Relaxed crystal structures

Cs3LaI6 (P42/m), relaxed in r2SCAN+rVV10:
{"group": "P4_2/m", "cell": {"a": 10.542, "c": 8.645}, "sites": [["Cs", "2a", 0, 0, 0], ["Cs", "4j", 0.4061, 0.2315, 0], ["La", "2c", 0, 0.5, 0], ["I", "4j", 0.2891, 0.5748, 0], ["I", "8k", 0.0674, 0.2965, 0.2556]]}

CsEuI3 (Pnma), relaxed in r2SCAN+rVV10:
{"group": "Pnma", "cell": {"a": 9.053, "b": 12.493, "c": 8.377}, "sites": [["Cs", "4c", 0.0838, 0.25, 0.967], ["Eu", "4b", 0, 0, 0.5], ["I", "4c", 0.4928, 0.25, 0.0833], ["I", "8d", 0.3081, 0.0407, 0.6829]]}

CsTl4I5 (I4/m), relaxed in r2SCAN+rVV10:
{"group": "I4/m", "cell": {"a": 11.211, "c": 7.121}, "sites": [["Cs", "2a", 0, 0, 0], ["Tl", "8h", 0.2005, 0.3939, 0], ["I", "2b", 0, 0, 0.5], ["I", "8h", 0.3172, 0.1021, 0]]}

CsTl4I5 (Cmcm), relaxed in r2SCAN+rVV10:
{"group": "Cmcm", "cell": {"a": 22.703, "b": 13.058, "c": 5.485}, "sites": [["Cs", "4c", 0, 0.393, 0.25], ["Tl", "8g", 0.207, 0.3926, 0.25], ["Tl", "8g", 0.4005, 0.3938, 0.25], ["I", "4c", 0, 0.1185, 0.25], ["I", "8g", 0.1968, 0.1333, 0.25], ["I", "8g", 0.3899, 0.1342, 0.25]]}

CsTl4I5 (R-3m), relaxed in r2SCAN+rVV10:
{"group": "R-3m", "cell": {"a": 6.002, "c": 37.286}, "sites": [["Cs", "3a", 0, 0, 0], ["Tl", "6c", 0, 0, 0.1993], ["Tl", "6c", 0, 0, 0.4052], ["I", "6c", 0, 0, 0.1037], ["I", "6c", 0, 0, 0.2947], ["I", "3b", 0, 0, 0.5]]}

CsAgHg2I6 (P1), relaxed in r2SCAN+rVV10:
{"group": "P1", "cell": {"a": 7.586, "b": 7.623, "c": 7.399, "alpha": 101.2, "beta": 98.26, "gamma": 98.65}, "sites": [["Cs", "1a", 0, 0, 0], ["Ag", "1a", 0.6032, 0.179, 0.4699], ["Hg", "1a", 0.4794, 0.5889, 0.201], ["Hg", "1a", 0.1683, 0.4393, 0.6207], ["I", "1a", 0.4251, 0.7292, 0.8577], ["I", "1a", 0.8388, 0.4462, 0.7467], ["I", "1a", 0.7474, 0.8533, 0.4328], ["I", "1a", 0.5481, 0.2379, 0.1028], ["I", "1a", 0.1164, 0.542, 0.2639], ["I", "1a", 0.2518, 0.0936, 0.5525]]}

CsAgHg2I6 (P21), relaxed in r2SCAN+rVV10:
{"group": "P2_1", "cell": {"a": 10.861, "b": 7.318, "c": 11.667, "beta": 119.48}, "sites": [["Cs", "2a", 0.3681, 0, 0.6781], ["Ag", "2a", 0.8888, -0.0041, 0.1854], ["Hg", "2a", 0.3269, 0.0723, 0.1342], ["Hg", "2a", 0.8866, 0.0264, 0.6434], ["I", "2a", 0.1992, -0.062, 0.2695], ["I", "2a", 0.1319, -0.1098, 0.8442], ["I", "2a", 0.7743, -0.0637, 0.915], ["I", "2a", 0.9662, 0.8183, 0.4222], ["I", "2a", 0.5543, 0.9818, 0.1092], ["I", "2a", 0.6089, 0.973, 0.4928]]}

CsAgCd2I6 (P21), relaxed in r2SCAN+rVV10:
{"group": "P2_1", "cell": {"a": 10.756, "b": 7.211, "c": 11.965, "beta": 118.46}, "sites": [["Cs", "2a", 0.3702, 0, 0.6627], ["Ag", "2a", 0.8623, 0.0083, 0.1828], ["Cd", "2a", 0.2853, 0.0763, 0.0774], ["Cd", "2a", 0.8813, 0.1284, 0.6686], ["I", "2a", 0.1933, -0.0288, 0.253], ["I", "2a", 0.1206, -0.0868, 0.8305], ["I", "2a", 0.7753, -0.047, 0.9239], ["I", "2a", 0.9624, 0.8476, 0.4213], ["I", "2a", 0.5512, 0.9681, 0.129], ["I", "2a", 0.627, 0.9777, 0.509]]}

CsHgI3 (Pnma), relaxed in r2SCAN+rVV10:
{"group": "Pnma", "cell": {"a": 10.382, "b": 5.028, "c": 16.384}, "sites": [["Cs", "4c", 0.4354, 0.25, 0.676], ["Hg", "4c", 0.1889, 0.25, 0.4626], ["I", "4c", 0.155, 0.25, 0.012], ["I", "4c", 0.2692, 0.25, 0.3031], ["I", "4c", 0.045, 0.25, 0.6019]]}

CsHgI3 (P21/c), relaxed in r2SCAN+rVV10:
{"group": "P2_1/n", "cell": {"a": 15.998, "b": 10.283, "c": 5.354, "beta": 88.53}, "sites": [["Cs", "4e", 0.6782, 0.4402, 0.2604], ["Hg", "4e", 0.4493, 0.1744, 0.4512], ["I", "4e", 0.519, 0.3535, 0.7772], ["I", "4e", 0.3021, 0.2638, 0.252], ["I", "4e", 0.5947, 0.0544, 0.2317]]}

CsCuHg2I6 (P21), relaxed in r2SCAN+rVV10:
{"group": "P2_1", "cell": {"a": 10.998, "b": 7.298, "c": 11.358, "beta": 119.97}, "sites": [["Cs", "2a", 0.3846, 0, 0.6931], ["Cu", "2a", 0.9522, 0.013, 0.1878], ["Hg", "2a", 0.3054, 0.0719, 0.0931], ["Hg", "2a", 0.886, 0.0559, 0.6274], ["I", "2a", 0.2128, -0.0682, 0.2657], ["I", "2a", 0.1165, -0.1443, 0.8227], ["I", "2a", 0.8001, -0.0726, 0.9361], ["I", "2a", 0.9479, 0.846, 0.3887], ["I", "2a", 0.5505, 0.9917, 0.1035], ["I", "2a", 0.6132, 0.9667, 0.4944]]}
